Relaxed crystal structures

Rb2SeBr6 (Fm-3m), relaxed in r2SCAN+rVV10:
{"group": "Fm-3m", "cell": {"a": 10.466}, "sites": [["Rb", "8c", 0.25, 0.25, 0.25], ["Se", "4a", 0, 0, 0], ["Br", "24e", 0.2464, 0, 0]]}

PbSeBr6 (R-3), relaxed in r2SCAN+rVV10:
{"group": "R-3", "cell": {"a": 6.745, "c": 18.938}, "sites": [["Se", "3a", 0, 0, 0], ["Pb", "3b", 0, 0, 0.5], ["Br", "18f", 0.3335, 0.2944, 0.0776]]}

Fr2SeBr6 (Fm-3m), relaxed in r2SCAN+rVV10:
{"group": "Fm-3m", "cell": {"a": 10.806}, "sites": [["Fr", "8c", 0.25, 0.25, 0.25], ["Se", "4a", 0, 0, 0], ["Br", "24e", 0.2401, 0, 0]]}

Cs2PbSeBr6 (I4/m), relaxed in r2SCAN+rVV10:
{"group": "I4/m", "cell": {"a": 7.534, "c": 13.311}, "sites": [["Cs", "4d", 0, 0.5, 0.25], ["Se", "2a", 0, 0, 0], ["Pb", "2b", 0, 0, 0.5], ["Br", "4e", 0, 0, 0.279], ["Br", "8h", 0.1541, 0.3062, 0]]}

Tl2SeBr6 (I4/m), relaxed in r2SCAN+rVV10:
{"group": "I4/m", "cell": {"a": 7.174, "c": 10.603}, "sites": [["Tl", "4d", 0, 0.5, 0.25], ["Se", "2a", 0, 0, 0], ["Br", "4e", 0, 0, 0.2436], ["Br", "8h", 0.2164, 0.2864, 0]]}
